Relaxed structures: I41/amd Sn(110) on C2/m Nb2Se(001)

9 cells of Sn(110) on 5 of Nb2Se(001), with [1-15] along [1-30]; the film is strained by +4.7% and −3.2% in the plane and −0.5% along its normal. The learned potential PET-MAD placed the film on the substrate, for up to three pairs of terminations. DFT then relaxed up to 6 Å on each side of the interface, with the rest of the substrate held and the rest of the film rigid, and the same atoms of each slab alone.

The interface (Nb80Se40Sn54), relaxed in r2SCAN+rVV10:
174
Lattice="-5.1396 -6.9977 0 11.9923 -6.9977 0 0 0 43.2" pbc="T T F"
Se 6.849 -12.761 7.155
Se -1.717 -5.763 7.155
Se 1.709 -5.763 7.155
Se 5.135 -5.763 7.155
Se 8.562 -5.763 7.155
Nb 1.709 -10.77 7.376
Nb 5.135 -10.77 7.376
Nb 8.562 -10.77 7.376
Nb -0.004 -3.773 7.376
Nb 3.422 -3.773 7.376
Se -0.004 -8.759 7.548
Se 3.423 -8.759 7.548
Se 6.849 -8.759 7.548
Se 10.275 -8.759 7.548
Se 1.71 -1.762 7.548
Nb -3.429 -6.512 9.198
Nb -0.002 -6.512 9.198
Nb 3.424 -6.512 9.198
Nb 6.851 -6.512 9.198
Nb 10.277 -6.512 9.198
Nb 3.423 -11.076 9.418
Nb 6.849 -11.076 9.418
Nb -1.717 -4.078 9.418
Nb 1.71 -4.078 9.418
Nb 5.136 -4.078 9.418
Nb -1.717 -8.777 9.607
Nb 1.709 -8.777 9.607
Nb 5.135 -8.777 9.607
Nb 8.562 -8.777 9.607
Nb -0.004 -1.779 9.607
Nb 6.853 -13.385 11.524
Nb -1.713 -6.387 11.524
Nb 1.713 -6.387 11.524
Nb 5.14 -6.387 11.524
Nb 8.566 -6.387 11.524
Nb 5.14 -11.154 11.716
Nb 8.566 -11.154 11.716
Nb 0 -4.156 11.716
Nb 3.426 -4.156 11.716
Nb 6.853 -4.156 11.716
Nb 0 -8.759 11.929
Nb 3.426 -8.759 11.929
Nb 6.853 -8.759 11.929
Nb 10.279 -8.759 11.929
Nb 1.713 -1.761 11.929
Se -3.426 -6.427 13.514
Se 0 -6.427 13.514
Se 3.426 -6.427 13.514
Se 6.853 -6.427 13.514
Se 10.279 -6.427 13.514
Se 1.713 -9.424 13.918
Se 5.14 -9.424 13.918
Se 8.566 -9.424 13.918
Se 0 -2.426 13.918
Se 3.426 -2.426 13.918
Nb 3.426 -11.425 14.079
Nb 6.853 -11.425 14.079
Nb -1.713 -4.428 14.079
Nb 1.713 -4.428 14.079
Nb 5.14 -4.428 14.079
Nb 1.713 -10.387 16.365
Nb 5.14 -10.387 16.365
Nb 8.566 -10.387 16.365
Nb 0 -3.39 16.365
Nb 3.426 -3.39 16.365
Se 6.853 -12.389 16.526
Se -1.713 -5.391 16.526
Se 1.713 -5.391 16.526
Se 5.14 -5.391 16.526
Se 8.566 -5.391 16.526
Se 0 -8.388 16.93
Se 3.426 -8.388 16.93
Se 6.853 -8.388 16.93
Se 10.279 -8.388 16.93
Se 1.713 -1.39 16.93
Nb -3.426 -6.056 18.515
Nb 0 -6.056 18.515
Nb 3.426 -6.056 18.515
Nb 6.853 -6.056 18.515
Nb 10.279 -6.056 18.515
Nb 3.426 -10.659 18.729
Nb 6.853 -10.659 18.729
Nb -1.713 -3.661 18.729
Nb 1.713 -3.661 18.729
Nb 5.14 -3.661 18.729
Nb -1.716 -8.417 18.919
Nb 1.709 -8.424 18.921
Nb 5.135 -8.432 18.921
Nb 8.56 -8.434 18.931
Nb -0.006 -1.423 18.925
Nb 6.86 -12.975 20.839
Nb 1.722 -5.971 20.828
Nb 5.158 -6 20.809
Nb 8.555 -5.996 20.811
Nb -1.705 -5.949 20.838
Nb 1.695 -10.722 21.012
Nb 5.146 -10.726 21.028
Nb 0.015 -3.716 21.023
Nb 3.45 -3.726 21.014
Nb 8.565 -10.725 21.05
Nb -0.006 -8.282 21.183
Nb 3.433 -8.312 21.191
Nb 6.855 -8.337 21.212
Nb 10.294 -8.321 21.216
Nb 1.742 -1.292 21.187
Se 3.463 -6.018 22.8
Se 6.844 -6.016 22.826
Se 10.252 -5.99 22.814
Se 0.024 -5.963 22.85
Se -3.41 -5.934 22.852
Nb 3.383 -10.982 23.163
Se -1.682 -8.968 23.209
Se 1.685 -8.954 23.174
Se 5.107 -9.021 23.248
Se 8.561 -9.029 23.242
Nb 1.777 -3.984 23.172
Nb 5.154 -3.988 23.227
Se 0.081 -1.982 23.229
Nb -1.65 -3.957 23.316
Nb 6.817 -11.024 23.39
Sn 6.267 -12.943 25.829
Sn 2.248 -10.736 25.824
Sn 3.032 -4.357 25.817
Sn -1.314 -2.028 25.938
Sn 6.638 -9.829 26.049
Sn 2.596 -7.414 26.021
Sn 6.892 -6.779 26.042
Sn -1.519 -5.093 25.957
Sn -1.798 -8.114 26.15
Sn 5.178 -3.034 27.737
Sn 9.158 -5.376 27.768
Sn 0.663 -3.709 27.756
Sn 4.352 -9.246 27.884
Sn 0.389 -6.783 27.931
Sn 4.653 -6.072 27.914
Sn 1.008 -0.622 27.903
Sn 8.341 -11.537 27.969
Sn 8.667 -8.41 28.06
Sn 2.137 -9.351 30.031
Sn -1.842 -7.003 29.99
Sn -1.419 -3.886 30.028
Sn 2.907 -3.085 30.018
Sn 6.111 -11.668 30.051
Sn 6.46 -8.578 30.054
Sn 10.929 -7.758 30.084
Sn 2.584 -6.19 30.102
Sn 6.957 -5.401 30.093
Sn 4.021 -10.791 32.043
Sn 8.399 -10.013 32.043
Sn 0.024 -8.458 32.043
Sn 4.402 -7.681 32.043
Sn 8.78 -6.903 32.043
Sn -3.974 -6.126 32.043
Sn 0.404 -5.348 32.043
Sn 4.782 -4.571 32.043
Sn 0.785 -2.238 32.043
Sn 6.21 -10.415 34.203
Sn 2.213 -8.082 34.203
Sn 6.591 -7.305 34.203
Sn 10.969 -6.527 34.203
Sn -1.785 -5.75 34.203
Sn 2.593 -4.972 34.203
Sn 6.972 -4.195 34.203
Sn -1.404 -2.64 34.203
Sn 2.974 -1.862 34.203
Sn 8.22 -11.561 36.117
Sn 4.223 -9.228 36.117
Sn 8.601 -8.451 36.117
Sn 0.226 -6.896 36.117
Sn 4.604 -6.118 36.117
Sn 8.982 -5.341 36.117
Sn 0.606 -3.785 36.117
Sn 4.984 -3.008 36.117
Sn 0.987 -0.675 36.117

The strained slab of I41/amd Sn(110) alone (Sn54), relaxed in r2SCAN+rVV10:
54
Lattice="-5.1396 -6.9977 0 11.9923 -6.9977 0 0 0 24" pbc="T T F"
Sn 6.191 -12.779 6.861
Sn 2.193 -10.447 6.86
Sn 6.571 -9.669 6.861
Sn -1.804 -8.114 6.861
Sn 2.574 -7.337 6.861
Sn 6.952 -6.559 6.861
Sn -1.423 -5.004 6.861
Sn 2.955 -4.227 6.861
Sn -1.043 -1.894 6.861
Sn 8.305 -11.517 8.774
Sn 4.308 -9.185 8.774
Sn 8.686 -8.407 8.774
Sn 0.31 -6.852 8.774
Sn 4.689 -6.075 8.775
Sn 9.067 -5.297 8.774
Sn 0.691 -3.742 8.774
Sn 5.07 -2.965 8.774
Sn 1.072 -0.632 8.774
Sn 6.187 -11.604 11.007
Sn 2.19 -9.272 11.007
Sn 6.568 -8.494 11.007
Sn 10.946 -7.716 11.007
Sn -1.808 -6.939 11.007
Sn 2.571 -6.162 11.007
Sn 6.949 -5.384 11.007
Sn -1.427 -3.829 11.007
Sn 2.952 -3.051 11.007
Sn 4.024 -10.807 13.003
Sn 8.402 -10.03 13.003
Sn 0.026 -8.475 13.003
Sn 4.404 -7.697 13.003
Sn 8.783 -6.92 13.003
Sn -3.971 -6.142 13.003
Sn 0.407 -5.365 13.003
Sn 4.785 -4.587 13.003
Sn 0.788 -2.255 13.003
Sn 6.213 -10.431 15.163
Sn 2.215 -8.099 15.163
Sn 6.594 -7.321 15.163
Sn 10.972 -6.544 15.163
Sn -1.782 -5.766 15.163
Sn 2.596 -4.989 15.163
Sn 6.974 -4.211 15.163
Sn -1.401 -2.656 15.163
Sn 2.977 -1.879 15.163
Sn 8.223 -11.577 17.077
Sn 4.226 -9.245 17.077
Sn 8.604 -8.467 17.077
Sn 0.228 -6.912 17.077
Sn 4.606 -6.135 17.077
Sn 8.985 -5.357 17.077
Sn 0.609 -3.802 17.077
Sn 4.987 -3.024 17.077
Sn 0.99 -0.692 17.077
